Relaxed structures from a DFT study of these cases:
- isopropoxodimethylaluminium adsorbed on a full inhibitor layer of aniline (bound by aniline + OH* → C6H6N* + H2O; 4.5 per nm²) on amorphous Al2O3 with 7.2 OH per nm²
- the reaction O-H* + AlMe2(OiPr) → O-AlMe(OiPr)* + CH4 (AlMe2(OiPr) = isopropoxodimethylaluminium) at a full inhibitor layer of aniline (bound by aniline + OH* → C6H6N* + H2O; 4.5 per nm²) on amorphous Al2O3 with 7.2 OH per nm²
- the reaction [C6H6N]* + AlMe2(OiPr) → Me* + [C6H6N]AlMe(OiPr) (AlMe2(OiPr) = isopropoxodimethylaluminium) at a full inhibitor layer of aniline (bound by aniline + OH* → C6H6N* + H2O; 4.5 per nm²) on amorphous Al2O3 with 7.2 OH per nm²
- the reaction O-H* + AlMe2(OiPr) → O-AlMe2* + iPrOH (AlMe2(OiPr) = isopropoxodimethylaluminium) at a full inhibitor layer of aniline (bound by aniline + OH* → C6H6N* + H2O; 4.5 per nm²) on amorphous Al2O3 with 7.2 OH per nm²
- isopropoxodimethylaluminium adsorbed on a full inhibitor layer of aniline (bound by aniline + OH* → C6H6N* + H2O; 4.5 per nm²), less one molecule per cell, on amorphous Al2O3 with 7.2 OH per nm²
- the reaction O-H* + AlMe2(OiPr) → O-AlMe(OiPr)* + CH4 (AlMe2(OiPr) = isopropoxodimethylaluminium) at a full inhibitor layer of aniline (bound by aniline + OH* → C6H6N* + H2O; 4.5 per nm²), less one molecule per cell, on amorphous Al2O3 with 7.2 OH per nm²
- the reaction O-H* + AlMe2(OiPr) → O-AlMe2* + iPrOH (AlMe2(OiPr) = isopropoxodimethylaluminium) at a full inhibitor layer of aniline (bound by aniline + OH* → C6H6N* + H2O; 4.5 per nm²), less one molecule per cell, on amorphous Al2O3 with 7.2 OH per nm²
- the reaction [C6H5N]H* + AlMe2(OiPr) → [C6H5N]AlMe(OiPr)* + CH4 (AlMe2(OiPr) = isopropoxodimethylaluminium) at a full inhibitor layer of aniline (bound by aniline + OH* → C6H6N* + H2O; 4.5 per nm²), less one molecule per cell, on amorphous Al2O3 with 7.2 OH per nm²

They can include metastable forms and reference structures, such as a clean host or a free molecule. Learned potentials proposed many of the starting structures, and made any amorphous part.

A slab (Al36C24H34N4O57), relaxed in r2SCAN+rVV10 with the first 52 atoms held:
155
Lattice="10.3634 0 0 -0.0736 10.699 0 0 0 30" pbc="T T F"
H 0.559 4.656 6
H 9.607 0.713 6.199
H 5.632 10.403 6.731
O 0.467 5.129 6.829
O 9.748 10.666 6.761
H 9.216 6.821 7.071
O 5.081 10.394 7.52
H 5.85 3.325 7.611
H 1.074 0.032 7.696
O 8.667 6.339 7.703
O 9.895 2.857 7.856
O 7.309 9.059 7.923
O 7.394 1.112 8.008
O 5.21 2.731 8.013
O 2.407 3.369 8.13
Al 9.449 4.684 8.081
Al 1.776 5.05 8.104
O 2.843 6.349 8.106
Al 8.641 10.293 8.097
O 1.708 0.529 8.281
Al 1.059 2.227 8.485
Al 5.694 1.061 8.626
O 7.882 4.029 8.639
O 9.609 8.793 8.656
Al 8.473 2.212 8.85
Al 5.698 9.097 8.78
Al 8.071 7.672 8.858
O 3.776 9.044 9.201
Al 3.864 3.176 9.336
O 0.419 4.942 9.326
O 9.387 0.712 9.424
Al 3.141 7.388 9.432
O 4.031 1.361 9.509
O 6.329 7.542 9.528
Al 2.936 10.63 9.5
O 5.972 10.427 9.972
Al 6.879 4.149 10.114
O 0.801 2.328 10.245
O 5.134 4.168 10.174
Al 10.305 8.272 10.16
O 1.593 7.613 10.329
O 9.011 7.104 10.36
O 7.605 2.534 10.503
O 2.728 4.054 10.619
Al 0.226 0.58 10.739
O 4.096 6.629 10.674
Al 0.954 4.024 10.781
O 1.936 10.629 10.955
O 7.274 5.504 11.122
Al 5.875 6.843 11.183
O 9.971 9.604 11.252
Al 4.009 4.947 11.604
Al 5.861 10.101 11.639
Al 8.898 5.928 11.711
O 10.07 4.542 11.959
Al 7.996 1.801 12.089
Al 1.996 7.289 12.082
O 9.721 1.316 12.211
O 6.361 8.453 12.223
O 4.373 10.551 12.511
O 6.861 0.529 12.594
O 2.49 5.664 12.556
O 5.242 5.95 12.613
O 0.285 7.422 12.652
Al 2.534 10.399 12.68
O 4.468 3.576 12.774
Al 10.103 9.124 12.9
O 7.575 3.107 13.149
O 2.727 8.554 13.082
O 2.308 1.42 13.334
O 8.63 5.915 13.516
O 0.869 10.245 13.536
Al 0.348 1.222 13.738
Al 5.987 3.377 13.735
Al 3.513 2.536 13.805
Al 9.728 4.342 13.839
Al 7.1 8.531 13.918
O 8.84 8.577 13.943
Al 5.425 0.227 14.018
Al 2.274 5.412 14.285
Al 5.152 6.176 14.314
O 0.254 2.885 14.401
Al 9.954 7.037 14.449
O 5.089 1.91 14.479
O 0.578 5.516 14.527
H 1.657 3.364 14.846
O 2.615 3.738 14.784
O 6.511 7.147 14.798
O 6.022 4.719 14.9
O 3.512 6.583 14.853
O 4.064 9.847 14.94
O 6.689 10.022 14.852
O 9.384 0.882 14.976
Al 2.854 8.338 14.973
Al 7.644 5.601 15.096
O 0.988 8.025 15.168
O 8.638 4.12 15.322
Al 8.1 0.043 15.834
Al 9.28 2.535 15.821
H 6.776 2.116 15.876
O 8.871 6.683 15.89
H 4.312 9.81 15.877
H 1.863 1.519 16.032
H 0.846 8.256 16.096
N 7.478 1.731 16.504
H 8.981 6.89 16.83
H 2.618 5.869 16.855
N 2.949 8.564 16.859
H 4.036 0.896 16.973
C 2.001 1.539 17.108
H 5.642 3.554 17.095
N 8.74 9.671 17.107
H 2.931 9.524 17.19
H 9.719 9.843 17.31
N 10.161 2.531 17.428
H 6.154 9.092 17.363
C 3.222 1.154 17.645
C 7.042 2.09 17.817
C 2.42 6.354 17.8
C 0.962 2.015 17.933
C 2.584 7.746 17.923
C 8.201 8.704 17.93
C 6.08 3.091 17.974
C 6.815 8.469 17.96
H 9.579 2.874 18.183
H 1.937 4.498 18.741
H 5.205 7.292 18.727
C 6.28 7.446 18.727
C 9.023 7.882 18.722
H 10.097 8.054 18.741
H 8.323 0.703 18.844
C 2.051 5.568 18.884
C 3.442 1.142 19.016
C 7.587 1.488 18.955
C 5.669 3.484 19.24
C 2.364 8.3 19.201
C 1.193 1.971 19.326
H 4.903 4.246 19.334
H 2.485 9.371 19.333
H 4.4 0.844 19.419
C 7.106 6.633 19.503
C 8.476 6.864 19.497
C 2.4 1.541 19.85
H 0.402 2.31 19.99
H 6.688 5.837 20.103
C 1.843 6.132 20.137
H 9.139 6.248 20.095
C 7.178 1.9 20.219
C 2.008 7.508 20.281
C 6.223 2.899 20.371
H 2.537 1.534 20.926
H 1.565 5.514 20.981
H 7.609 1.421 21.091
H 1.852 7.975 21.247
H 5.904 3.206 21.359

A slab (Al37C29H47N4O58), relaxed in r2SCAN+rVV10 with the first 52 atoms held:
175
Lattice="10.3634 0 0 -0.0736 10.699 0 0 0 32.5" pbc="T T F"
H 0.559 4.656 6
H 9.607 0.713 6.199
H 5.632 10.403 6.731
O 0.467 5.129 6.829
O 9.748 10.666 6.761
H 9.216 6.821 7.071
O 5.081 10.394 7.52
H 5.85 3.325 7.611
H 1.074 0.032 7.696
O 8.667 6.339 7.703
O 9.895 2.857 7.856
O 7.309 9.059 7.923
O 7.394 1.112 8.008
O 5.21 2.731 8.013
O 2.407 3.369 8.13
Al 9.449 4.684 8.081
Al 1.776 5.05 8.104
O 2.843 6.349 8.106
Al 8.641 10.293 8.097
O 1.708 0.529 8.281
Al 1.059 2.227 8.485
Al 5.694 1.061 8.626
O 7.882 4.029 8.639
O 9.609 8.793 8.656
Al 8.473 2.212 8.85
Al 5.698 9.097 8.78
Al 8.071 7.672 8.858
O 3.776 9.044 9.201
Al 3.864 3.176 9.336
O 0.419 4.942 9.326
O 9.387 0.712 9.424
Al 3.141 7.388 9.432
O 4.031 1.361 9.509
O 6.329 7.542 9.528
Al 2.936 10.63 9.5
O 5.972 10.427 9.972
Al 6.879 4.149 10.114
O 0.801 2.328 10.245
O 5.134 4.168 10.174
Al 10.305 8.272 10.16
O 1.593 7.613 10.329
O 9.011 7.104 10.36
O 7.605 2.534 10.503
O 2.728 4.054 10.619
Al 0.226 0.58 10.739
O 4.096 6.629 10.674
Al 0.954 4.024 10.781
O 1.936 10.629 10.955
O 7.274 5.504 11.122
Al 5.875 6.843 11.183
O 9.971 9.604 11.252
Al 4.009 4.947 11.604
Al 5.865 10.113 11.64
Al 8.892 5.936 11.726
O 10.06 4.547 11.947
Al 8.018 1.803 12.085
Al 1.992 7.282 12.083
O 9.731 1.291 12.222
O 6.375 8.468 12.213
O 4.388 10.56 12.542
O 6.869 0.54 12.596
O 2.482 5.654 12.558
O 5.237 5.957 12.603
O 0.287 7.431 12.659
Al 2.549 10.395 12.674
O 4.503 3.56 12.768
Al 10.12 9.125 12.895
O 2.75 8.55 13.074
O 7.648 3.095 13.187
O 2.336 1.41 13.367
O 8.625 5.935 13.524
O 0.895 10.237 13.531
Al 0.39 1.224 13.729
Al 6.036 3.386 13.735
Al 3.55 2.535 13.812
Al 9.648 4.367 13.834
Al 7.117 8.536 13.893
Al 5.473 0.227 14.035
O 8.857 8.645 13.971
O 0.221 2.899 14.333
Al 2.256 5.401 14.285
Al 5.185 6.168 14.303
O 5.128 1.907 14.502
Al 9.905 7.02 14.465
O 0.557 5.506 14.553
H 1.654 3.353 14.822
O 2.61 3.718 14.785
O 3.524 6.552 14.846
O 6.476 7.213 14.81
O 6.033 4.715 14.872
Al 2.883 8.3 14.944
O 6.777 10.057 14.87
O 4.16 9.768 14.978
O 9.514 0.859 15.067
O 1.015 8.002 15.157
O 8.659 4.136 15.396
Al 7.603 5.601 15.439
Al 9.38 2.564 15.804
H 6.894 1.918 15.944
O 8.872 6.856 15.94
H 4.529 9.637 15.866
Al 8.151 10.677 15.867
H 1.011 7.965 16.124
H 1.971 1.309 16.298
N 7.628 1.657 16.608
H 9.848 9.24 16.598
H 2.038 5.871 16.803
N 2.917 8.44 16.86
H 5.157 2.496 17.12
H 5.673 5.663 17.132
H 5.405 8.092 17.112
N 8.969 9.442 17.076
Al 7.877 7.523 17.25
H 3.105 9.357 17.244
N 0.044 2.865 17.306
C 1.988 1.414 17.38
C 6.736 5.675 17.386
H 6.221 9.625 17.407
H 7.03 4.63 17.52
H 3.843 0.373 17.582
C 2.488 6.195 17.733
C 6.23 8.557 17.653
C 7.135 2.116 17.866
H 9.953 3.555 17.894
C 2.927 7.522 17.89
C 0.998 2.19 18.018
C 5.813 2.543 17.984
C 3.027 0.86 18.109
H 1.006 9.215 18.208
H 6.71 6.038 18.416
C 9.291 9.736 18.435
H 2.286 4.257 18.58
H 5.966 8.485 18.713
C 2.603 5.276 18.761
O 8.898 7.029 18.81
H 8.98 1.856 18.928
C 0.223 9.478 18.911
C 7.967 2.218 18.983
H 7.305 10.307 19.034
H 9.557 7.691 19.098
C 5.344 3.078 19.174
H 4.323 3.423 19.225
C 3.382 7.886 19.176
H 3.697 8.911 19.337
C 1.079 2.297 19.425
H 8.3 5.175 19.416
C 8.309 10.092 19.363
C 3.098 0.983 19.493
H 0.334 2.894 19.943
H 0.363 5.459 19.868
C 8.66 6.075 19.912
H 3.935 0.569 20.041
C 3.097 5.641 20.009
C 2.104 1.705 20.142
C 7.487 2.741 20.177
C 3.462 6.968 20.21
C 6.175 3.188 20.279
H 6.667 6.821 20.349
C 0.511 9.546 20.269
C 9.983 5.807 20.583
H 1.518 9.325 20.598
C 8.61 10.174 20.715
H 3.172 4.912 20.808
C 7.612 6.622 20.855
H 8.154 2.788 21.033
H 0.006 6.71 21.065
H 2.132 1.82 21.221
H 5.801 3.611 21.204
H 3.829 7.294 21.179
C 9.885 9.888 21.184
H 7.965 7.545 21.319
H 9.854 5.044 21.353
H 7.826 10.464 21.405
H 7.423 5.886 21.639
H 10.109 9.938 22.242

A slab (Al37C26H39N4O57), relaxed in r2SCAN+rVV10 with the first 52 atoms held:
163
Lattice="10.3634 0 0 -0.0736 10.699 0 0 0 32.5" pbc="T T F"
H 0.559 4.656 6
H 9.607 0.713 6.199
H 5.632 10.403 6.731
O 0.467 5.129 6.829
O 9.748 10.666 6.761
H 9.216 6.821 7.071
O 5.081 10.394 7.52
H 5.85 3.325 7.611
H 1.074 0.032 7.696
O 8.667 6.339 7.703
O 9.895 2.857 7.856
O 7.309 9.059 7.923
O 7.394 1.112 8.008
O 5.21 2.731 8.013
O 2.407 3.369 8.13
Al 9.449 4.684 8.081
Al 1.776 5.05 8.104
O 2.843 6.349 8.106
Al 8.641 10.293 8.097
O 1.708 0.529 8.281
Al 1.059 2.227 8.485
Al 5.694 1.061 8.626
O 7.882 4.029 8.639
O 9.609 8.793 8.656
Al 8.473 2.212 8.85
Al 5.698 9.097 8.78
Al 8.071 7.672 8.858
O 3.776 9.044 9.201
Al 3.864 3.176 9.336
O 0.419 4.942 9.326
O 9.387 0.712 9.424
Al 3.141 7.388 9.432
O 4.031 1.361 9.509
O 6.329 7.542 9.528
Al 2.936 10.63 9.5
O 5.972 10.427 9.972
Al 6.879 4.149 10.114
O 0.801 2.328 10.245
O 5.134 4.168 10.174
Al 10.305 8.272 10.16
O 1.593 7.613 10.329
O 9.011 7.104 10.36
O 7.605 2.534 10.503
O 2.728 4.054 10.619
Al 0.226 0.58 10.739
O 4.096 6.629 10.674
Al 0.954 4.024 10.781
O 1.936 10.629 10.955
O 7.274 5.504 11.122
Al 5.875 6.843 11.183
O 9.971 9.604 11.252
Al 4.009 4.947 11.604
Al 5.844 10.146 11.636
Al 8.911 5.923 11.715
O 10.054 4.503 11.936
Al 8.013 1.818 12.089
Al 1.968 7.263 12.078
O 9.723 1.3 12.221
O 6.338 8.486 12.179
O 4.366 10.559 12.544
O 6.849 0.573 12.574
O 2.48 5.65 12.57
O 0.248 7.387 12.607
O 5.255 6.001 12.653
Al 2.53 10.389 12.671
O 4.512 3.6 12.785
Al 10.119 9.084 12.899
O 2.717 8.541 13.059
O 7.659 3.117 13.212
O 2.333 1.41 13.352
O 8.607 5.875 13.479
O 0.881 10.227 13.518
Al 0.377 1.2 13.724
Al 3.531 2.557 13.798
Al 6.039 3.436 13.753
Al 9.598 4.306 13.819
Al 7.068 8.599 13.816
O 8.798 8.609 13.919
Al 5.385 0.246 14.052
Al 2.223 5.407 14.305
O 0.218 2.855 14.365
Al 5.195 6.236 14.362
Al 9.798 6.943 14.44
O 5.109 1.943 14.494
O 0.508 5.463 14.538
H 1.633 3.342 14.813
O 2.588 3.72 14.778
O 6.709 10.094 14.812
O 6.066 4.771 14.937
O 3.498 6.567 14.863
O 6.355 7.442 14.935
Al 2.79 8.302 14.931
O 4.041 9.812 14.991
O 9.49 0.797 15.061
O 0.891 7.977 15.059
O 8.697 4.016 15.463
Al 7.628 5.335 15.744
Al 8.128 0.006 15.828
H 6.907 1.959 15.858
Al 9.429 2.459 15.854
O 8.706 6.78 15.894
H 4.339 9.728 15.91
H 0.911 8.154 16.017
H 2.031 1.269 16.316
H 9.455 8.962 16.496
N 7.573 1.656 16.572
Al 7.306 7.696 16.649
H 1.542 5.962 16.668
N 2.645 8.441 16.832
H 5.117 2.622 16.889
N 8.588 9.275 16.929
H 4.895 8.046 17.247
H 2.833 9.334 17.269
C 2.027 1.287 17.404
N 0.008 2.638 17.408
H 5.71 9.604 17.407
H 3.924 0.312 17.564
C 6.897 5.753 17.615
C 2.036 6.195 17.605
C 5.807 8.525 17.599
C 7.004 2.135 17.794
C 5.703 2.64 17.801
H 5.833 5.714 17.844
C 2.594 7.465 17.822
H 7.284 4.747 17.853
H 9.872 3.245 18.049
C 3.08 0.726 18.108
C 0.99 1.954 18.083
H 0.424 8.419 18.159
C 8.864 9.365 18.347
H 1.577 4.275 18.389
H 7.384 6.335 18.415
C 2.007 5.241 18.61
H 5.816 8.405 18.682
C 10.057 8.84 18.839
H 4.147 3.573 18.929
H 7.024 10.336 18.888
H 8.725 1.725 19.008
C 7.739 2.163 18.981
C 5.156 3.181 18.955
C 3.075 7.732 19.119
C 7.946 9.905 19.243
H 3.48 8.714 19.326
C 3.125 0.745 19.497
C 1.048 1.966 19.492
C 2.511 5.511 19.877
H 3.971 0.323 20.026
H 0.266 2.484 20.041
C 7.188 2.712 20.132
C 5.9 3.235 20.126
C 3.038 6.775 20.121
C 2.088 1.365 20.181
C -0.036 8.852 20.2
H 0.902 8.44 20.548
C 8.219 9.912 20.605
H 2.482 4.755 20.652
H 7.777 2.723 21.042
H 5.477 3.674 21.021
H 3.425 7.025 21.103
C 9.405 9.384 21.092
H 2.095 1.398 21.265
H 7.493 10.349 21.28
H 9.613 9.391 22.155

A slab (Al37C29H47N4O58), relaxed in r2SCAN+rVV10 with the first 52 atoms held:
175
Lattice="10.3634 0 0 -0.0736 10.699 0 0 0 32.5" pbc="T T F"
H 0.559 4.656 6
H 9.607 0.713 6.199
H 5.632 10.403 6.731
O 0.467 5.129 6.829
O 9.748 10.666 6.761
H 9.216 6.821 7.071
O 5.081 10.394 7.52
H 5.85 3.325 7.611
H 1.074 0.032 7.696
O 8.667 6.339 7.703
O 9.895 2.857 7.856
O 7.309 9.059 7.923
O 7.394 1.112 8.008
O 5.21 2.731 8.013
O 2.407 3.369 8.13
Al 9.449 4.684 8.081
Al 1.776 5.05 8.104
O 2.843 6.349 8.106
Al 8.641 10.293 8.097
O 1.708 0.529 8.281
Al 1.059 2.227 8.485
Al 5.694 1.061 8.626
O 7.882 4.029 8.639
O 9.609 8.793 8.656
Al 8.473 2.212 8.85
Al 5.698 9.097 8.78
Al 8.071 7.672 8.858
O 3.776 9.044 9.201
Al 3.864 3.176 9.336
O 0.419 4.942 9.326
O 9.387 0.712 9.424
Al 3.141 7.388 9.432
O 4.031 1.361 9.509
O 6.329 7.542 9.528
Al 2.936 10.63 9.5
O 5.972 10.427 9.972
Al 6.879 4.149 10.114
O 0.801 2.328 10.245
O 5.134 4.168 10.174
Al 10.305 8.272 10.16
O 1.593 7.613 10.329
O 9.011 7.104 10.36
O 7.605 2.534 10.503
O 2.728 4.054 10.619
Al 0.226 0.58 10.739
O 4.096 6.629 10.674
Al 0.954 4.024 10.781
O 1.936 10.629 10.955
O 7.274 5.504 11.122
Al 5.875 6.843 11.183
O 9.971 9.604 11.252
Al 4.009 4.947 11.604
Al 5.885 10.125 11.645
Al 8.919 5.942 11.701
O 10.001 4.475 11.905
Al 8.037 1.787 12.073
Al 1.982 7.265 12.072
O 9.741 1.275 12.223
O 6.382 8.451 12.208
O 0.183 7.319 12.524
O 4.391 10.568 12.496
O 6.884 0.565 12.586
O 2.485 5.684 12.627
O 5.257 5.94 12.599
O 4.516 3.532 12.744
Al 2.554 10.368 12.691
Al 10.105 9.047 12.884
O 2.758 8.553 12.978
O 7.72 3.077 13.259
O 2.281 1.398 13.387
O 8.562 5.84 13.499
O 0.872 10.146 13.582
Al 6.02 3.31 13.724
Al 9.559 4.174 13.726
Al 0.347 1.126 13.76
Al 3.474 2.585 13.796
Al 7.109 8.473 13.874
O 8.867 8.511 13.988
Al 5.335 0.192 14.055
Al 5.165 6.128 14.293
O 0.058 2.75 14.413
Al 2.124 5.668 14.414
Al 10.026 6.873 14.374
O 5.076 1.902 14.496
O 0.419 5.244 14.472
O 2.577 3.839 14.713
O 6.049 4.671 14.848
O 6.538 7.111 14.814
O 6.627 9.942 14.796
H 1.666 3.479 14.852
O 3.635 6.609 14.914
O 1.279 7.435 14.87
Al 2.836 8.276 14.932
O 3.908 9.931 14.884
O 9.356 0.707 15.023
Al 7.599 5.616 15.08
O 8.627 4.155 15.468
Al 9.133 2.388 15.727
Al 7.996 10.505 15.81
O 8.977 6.594 15.931
H 3.786 9.981 15.864
H 6.623 1.745 15.986
H 1.552 1.58 16.313
H 8.759 7.468 16.389
N 7.423 1.477 16.562
H 4.226 4.558 16.592
H 9.741 9.202 16.606
N 2.787 8.769 16.808
N 8.754 9.183 16.869
H 1.928 9.265 17.024
Al 9.364 4.952 17.144
H 4.918 7.136 17.14
H 2.748 5.363 17.208
H 5.116 2.589 17.309
H 6.673 4.993 17.292
C 1.59 1.685 17.393
N 9.844 2.947 17.378
C 3.517 4.619 17.412
H 3.436 0.61 17.576
H 3.042 3.655 17.562
C 7.014 1.785 17.907
C 7.555 5.231 17.907
H 9.064 2.869 18.043
O 0.315 5.584 18.038
C 3.374 8.37 18
C 2.653 1.144 18.1
C 0.586 2.388 18.064
C 5.784 2.393 18.141
C 4.489 7.52 18.058
H 7.475 6.29 18.168
H 4.046 4.916 18.309
C 8.689 9.275 18.282
H 6.571 8.927 18.395
H 0.399 9.723 18.49
H 7.373 4.678 18.833
H 8.795 1.028 18.863
C 7.857 1.55 18.995
C 7.477 9.132 18.953
C 9.836 9.555 19.023
H 0.679 7.32 19.05
C 2.881 8.832 19.239
H 2.048 9.513 19.245
C 0.486 6.263 19.272
H 5.845 6.423 19.285
C 5.015 7.115 19.28
C 5.424 2.788 19.422
H 2.604 5.881 19.448
C 2.721 1.261 19.483
C 0.653 2.486 19.453
H 4.471 3.273 19.576
H 8.765 6.71 19.745
H 3.551 0.823 20.019
H 10.231 3.019 19.976
C 1.692 5.719 20.013
C 1.709 1.927 20.156
H 1.576 4.651 20.196
C 9.621 6.192 20.171
C 7.495 1.955 20.273
C 7.428 9.258 20.335
H 9.341 5.15 20.358
C 3.435 8.458 20.448
C 9.79 9.664 20.404
C 6.28 2.584 20.496
C 4.504 7.573 20.486
H 6.473 9.152 20.831
H 1.802 6.229 20.972
H 0.338 9.875 20.952
H 8.175 1.757 21.093
H 9.842 6.661 21.132
C 8.579 9.517 21.07
H 1.742 2.024 21.236
H 4.927 7.24 21.426
H 3.006 8.845 21.367
H 5.998 2.91 21.49
H 8.531 9.604 22.148

A slab (Al37C28H43N4O58), relaxed in r2SCAN+rVV10 with the first 52 atoms held:
170
Lattice="10.3634 0 0 -0.0736 10.699 0 0 0 32.5" pbc="T T F"
H 0.559 4.656 6
H 9.607 0.713 6.199
H 5.632 10.403 6.731
O 0.467 5.129 6.829
O 9.748 10.666 6.761
H 9.216 6.821 7.071
O 5.081 10.394 7.52
H 5.85 3.325 7.611
H 1.074 0.032 7.696
O 8.667 6.339 7.703
O 9.895 2.857 7.856
O 7.309 9.059 7.923
O 7.394 1.112 8.008
O 5.21 2.731 8.013
O 2.407 3.369 8.13
Al 9.449 4.684 8.081
Al 1.776 5.05 8.104
O 2.843 6.349 8.106
Al 8.641 10.293 8.097
O 1.708 0.529 8.281
Al 1.059 2.227 8.485
Al 5.694 1.061 8.626
O 7.882 4.029 8.639
O 9.609 8.793 8.656
Al 8.473 2.212 8.85
Al 5.698 9.097 8.78
Al 8.071 7.672 8.858
O 3.776 9.044 9.201
Al 3.864 3.176 9.336
O 0.419 4.942 9.326
O 9.387 0.712 9.424
Al 3.141 7.388 9.432
O 4.031 1.361 9.509
O 6.329 7.542 9.528
Al 2.936 10.63 9.5
O 5.972 10.427 9.972
Al 6.879 4.149 10.114
O 0.801 2.328 10.245
O 5.134 4.168 10.174
Al 10.305 8.272 10.16
O 1.593 7.613 10.329
O 9.011 7.104 10.36
O 7.605 2.534 10.503
O 2.728 4.054 10.619
Al 0.226 0.58 10.739
O 4.096 6.629 10.674
Al 0.954 4.024 10.781
O 1.936 10.629 10.955
O 7.274 5.504 11.122
Al 5.875 6.843 11.183
O 9.971 9.604 11.252
Al 4.009 4.947 11.604
Al 5.898 10.12 11.634
Al 8.916 5.949 11.682
O 10.003 4.497 11.892
Al 8.037 1.792 12.073
Al 1.993 7.207 12.101
O 9.73 1.255 12.204
O 6.392 8.461 12.213
O 4.413 10.599 12.448
O 0.182 7.312 12.516
O 6.886 0.565 12.599
O 5.254 5.953 12.614
O 4.548 3.525 12.7
Al 2.595 10.387 12.675
O 2.475 5.651 12.753
O 2.758 8.554 12.942
Al 10.146 9.068 12.877
O 7.722 3.108 13.239
O 2.299 1.444 13.352
O 8.558 5.841 13.474
O 0.922 10.165 13.566
Al 0.381 1.144 13.717
Al 6.026 3.355 13.722
Al 9.522 4.167 13.668
Al 3.506 2.61 13.775
Al 7.124 8.506 13.881
Al 5.405 0.241 14.003
O 8.884 8.534 13.96
O 0.009 2.76 14.285
Al 5.142 6.163 14.313
Al 10.004 6.92 14.312
O 5.118 1.931 14.482
O 0.331 5.237 14.582
Al 2.097 5.678 14.711
O 2.897 3.923 14.828
O 6.557 7.128 14.802
O 3.934 9.996 14.775
O 6.674 9.982 14.822
O 6.064 4.704 14.872
O 1.237 7.489 14.861
Al 2.798 8.354 14.856
O 9.426 0.68 15.002
O 3.644 6.721 14.972
Al 7.628 5.625 15.056
O 8.651 4.154 15.506
Al 9.222 2.378 15.664
H 2.648 3.652 15.726
H 3.701 10.116 15.727
H 1.982 1.67 15.842
Al 8.057 10.539 15.835
O 8.981 6.64 15.869
H 6.742 1.86 16.069
H 8.769 7.472 16.37
N 7.576 1.558 16.578
Al 10.157 4.929 16.579
O 1.595 5.317 16.616
H 5.177 7.943 16.601
H 9.78 9.156 16.555
N 2.729 9.004 16.696
H 4.234 4.851 16.779
H 4.101 0.955 16.895
C 2.104 1.742 16.918
N 8.83 9.249 16.914
H 1.86 9.424 17.004
N 10.294 2.877 17.131
C 3.281 1.299 17.514
H 5.611 3.111 17.49
H 2.762 6.726 17.476
C 4.786 8.086 17.6
C 1.074 2.279 17.695
C 3.703 4.841 17.731
C 2.467 5.71 17.706
C 3.532 8.704 17.777
C 7.379 1.982 17.934
H 9.657 3.041 17.91
H 3.451 3.811 17.992
H 8.107 5.037 18.098
C 6.31 2.811 18.263
C 9.159 5.313 18.266
H 0.548 8.45 18.338
C 8.88 9.142 18.317
H 4.386 5.232 18.483
H 6.427 7.061 18.51
H 9.15 6.366 18.562
H 6.847 9.749 18.648
H 9.12 0.975 18.702
C 5.488 7.578 18.681
C 3.436 1.317 18.892
C 8.282 1.62 18.934
C 10.059 8.732 18.948
C 1.226 2.253 19.089
C 1.8 5.702 19.064
H 0.949 6.375 19.111
C 3.12 8.94 19.103
C 7.774 9.435 19.113
H 9.464 4.758 19.16
H 4.354 0.967 19.343
H 1.47 4.701 19.339
H 2.201 9.484 19.277
C 6.137 3.251 19.57
C 2.386 1.775 19.677
H 0.427 2.643 19.709
H 5.291 3.882 19.81
H 2.536 6.036 19.797
C 5.019 7.731 19.983
C 8.108 2.068 20.236
C 3.848 8.457 20.179
C 10.138 8.645 20.33
C 7.854 9.342 20.494
C 7.035 2.884 20.563
H 2.474 1.775 20.758
H 5.577 7.331 20.82
H 0.702 8.318 20.786
H 8.813 1.755 20.997
C 9.034 8.954 21.117
H 6.979 9.586 21.084
H 3.481 8.635 21.185
H 6.899 3.234 21.579
H 9.092 8.886 22.196
